Relaxed structures from a DFT study of the 180° domain wall on (10-10) in wurtzite Al0.954Sc0.046N

They can include metastable forms and reference structures, such as a clean host or a free molecule. Learned potentials proposed many of the starting structures, and made any amorphous part.

The alloy with the wall at one place (Al103N108Sc5), relaxed in r2SCAN+rVV10:
216
Lattice="9.969 0 0 0 9.3721 0 0.067 1.5598 24.4151" pbc="T T T"
N 2.76 2.276 0.946
Al 4.676 2.275 0.937
N 2.662 8.499 0.948
Al 4.655 8.5 0.943
N 7.678 8.506 0.925
Sc 9.805 8.505 0.925
N 7.721 2.261 0.958
Al 9.644 2.285 0.964
Al 9.666 5.346 0.979
Al 4.684 5.362 0.968
N 7.75 5.371 0.951
N 2.792 5.361 1.124
N 5.233 0.706 1.794
Al 7.137 0.695 1.811
N 0.275 3.809 1.849
N 5.273 3.809 1.843
Al 7.159 3.816 1.836
N 5.251 6.935 1.804
Al 7.15 6.941 1.809
Al 2.194 0.741 1.854
N 0.325 0.838 1.917
Al 2.167 3.795 1.884
N 0.325 6.803 1.927
Al 2.194 6.915 1.91
Al 4.674 0.707 3.603
N 7.753 0.71 3.619
Al 4.667 3.812 3.645
N 7.752 3.817 3.64
Al 4.678 6.931 3.609
N 7.754 6.924 3.621
N 2.774 0.694 3.654
Al 9.647 0.73 3.666
N 2.767 3.797 3.676
Al 9.654 3.814 3.658
Al 9.647 6.905 3.674
N 2.78 6.957 3.692
N 5.317 8.507 4.373
N 5.259 2.25 4.541
Al 7.164 2.257 4.538
N 5.257 5.379 4.535
Al 7.163 5.375 4.536
N 0.238 8.506 4.531
Al 2.146 8.514 4.545
Al 7.194 8.504 4.491
Al 2.178 2.247 4.565
N 0.276 2.267 4.576
N 0.281 5.362 4.571
Al 2.183 5.374 4.551
N 7.76 2.266 6.336
N 2.766 5.377 6.342
Al 4.671 5.351 6.347
N 7.761 5.366 6.333
Sc 4.734 8.503 6.336
N 7.701 8.504 6.338
Al 9.64 8.505 6.348
N 2.765 2.249 6.359
Al 4.671 2.28 6.353
Al 9.652 2.267 6.361
Al 9.653 5.363 6.355
N 2.654 8.509 6.352
Al 2.179 3.821 7.238
N 5.262 3.817 7.242
Al 7.16 3.817 7.239
N 0.243 6.935 7.247
Al 2.146 6.927 7.235
N 0.244 0.698 7.256
Al 2.147 0.701 7.258
Al 7.189 0.725 7.262
N 5.309 0.82 7.322
N 0.279 3.817 7.26
N 5.312 6.81 7.314
Al 7.19 6.907 7.257
N 2.773 3.83 9.02
Al 4.676 3.819 9.043
N 7.752 3.819 9.04
N 2.765 6.923 9.014
N 2.761 0.696 9.053
Al 4.672 0.72 9.076
N 7.765 0.695 9.061
Al 9.658 0.694 9.062
Al 9.655 3.82 9.052
Al 4.671 6.91 9.065
N 7.764 6.937 9.056
Al 9.657 6.936 9.055
Al 2.18 2.286 9.919
Al 7.163 2.26 9.94
N 0.282 5.377 9.947
Al 2.185 5.376 9.937
Al 7.162 5.376 9.943
N 0.277 8.499 9.949
Al 2.183 8.474 9.912
N 5.266 8.499 9.922
Al 7.163 8.501 9.932
N 0.274 2.26 9.953
N 5.271 2.272 9.956
N 5.26 5.365 9.969
Al 4.699 2.294 11.742
N 7.725 2.263 11.745
Al 9.627 2.264 11.749
N 2.817 2.384 11.672
N 2.768 5.378 11.739
N 7.763 5.377 11.734
Al 9.661 5.378 11.746
N 2.822 8.372 11.664
Al 4.702 8.468 11.726
N 7.722 8.496 11.74
Al 9.625 8.494 11.744
Al 4.67 5.373 11.756
N 0.274 3.816 12.644
Al 2.174 3.845 12.63
Al 7.166 3.832 12.635
N 0.274 6.943 12.642
Al 2.176 6.913 12.627
N 5.274 6.925 12.648
Al 7.166 6.925 12.631
Sc 2.234 10.061 12.64
N 5.215 10.063 12.641
Al 7.153 10.065 12.64
N 5.275 3.833 12.661
N 0.16 10.063 12.652
N 2.775 3.822 14.435
N 7.772 3.831 14.425
N 2.775 6.938 14.434
Al 4.67 6.931 14.445
N 7.771 6.928 14.422
Al 4.669 3.828 14.452
Al 9.662 3.816 14.454
Al 9.663 6.943 14.453
Al 4.688 10.063 14.482
N 7.729 10.064 14.461
Al 9.631 10.064 14.479
N 2.824 10.063 14.6
N 0.282 2.257 15.325
Al 2.214 2.272 15.342
N 5.242 2.269 15.307
Al 7.156 2.289 15.284
N 0.275 5.38 15.316
Al 2.196 5.38 15.312
N 5.258 5.381 15.329
Al 7.186 5.379 15.317
N 0.283 8.5 15.33
Al 2.216 8.485 15.35
N 5.242 8.487 15.307
Al 7.155 8.467 15.285
N 7.241 2.388 17.136
N 7.24 8.369 17.137
Al 0.407 2.268 17.211
N 2.329 2.274 17.21
Al 5.339 2.292 17.192
Al 0.377 5.379 17.199
N 2.298 5.38 17.198
Al 5.367 5.38 17.216
N 7.286 5.379 17.204
Al 0.406 8.491 17.217
N 2.328 8.483 17.225
Al 5.337 8.464 17.193
Al 2.888 3.829 18.07
N 4.773 3.831 18.095
Al 7.872 3.847 18.071
N 9.765 3.823 18.072
Al 2.884 6.924 18.086
N 4.768 6.926 18.099
Al 7.872 6.909 18.073
N 9.768 6.933 18.077
Al 2.902 10.071 18.058
N 4.832 10.065 18.082
Sc 7.804 10.065 18.078
N 9.869 10.068 18.076
Al 0.395 3.825 19.868
N 2.293 3.811 19.857
Al 5.378 3.816 19.896
N 7.28 3.813 19.888
Al 0.391 6.929 19.877
N 2.295 6.932 19.894
Al 5.374 6.938 19.898
N 7.276 6.94 19.887
Al 0.422 10.07 19.885
N 2.324 10.08 19.862
Al 5.351 10.067 19.935
N 7.228 10.069 20.053
N 9.758 8.491 20.732
Al 2.882 2.266 20.775
N 4.775 2.269 20.799
Al 7.871 2.271 20.823
N 9.779 2.272 20.753
Al 2.892 5.351 20.757
N 4.798 5.377 20.796
Al 7.862 5.377 20.78
N 9.757 5.376 20.769
Al 2.889 8.52 20.751
N 4.784 8.49 20.803
Al 7.859 8.488 20.813
N 2.245 5.233 22.505
Al 0.374 8.53 22.516
N 2.243 8.642 22.498
Al 0.402 2.276 22.551
N 2.293 2.262 22.586
Al 5.381 2.262 22.603
N 7.264 2.277 22.616
Al 0.376 5.331 22.566
Al 5.399 5.383 22.605
N 7.306 5.381 22.599
Al 5.387 8.489 22.617
N 7.288 8.477 22.62
N 9.737 10.08 23.303
Al 2.878 10.095 23.448
Al 2.894 3.791 23.464
N 4.816 3.824 23.468
Al 7.862 3.816 23.49
N 9.778 3.802 23.481
Sc 2.72 6.938 23.503
N 4.848 6.93 23.502
Al 7.893 6.933 23.486
N 9.885 6.942 23.478
N 4.796 10.065 23.473
Al 7.843 10.071 23.453
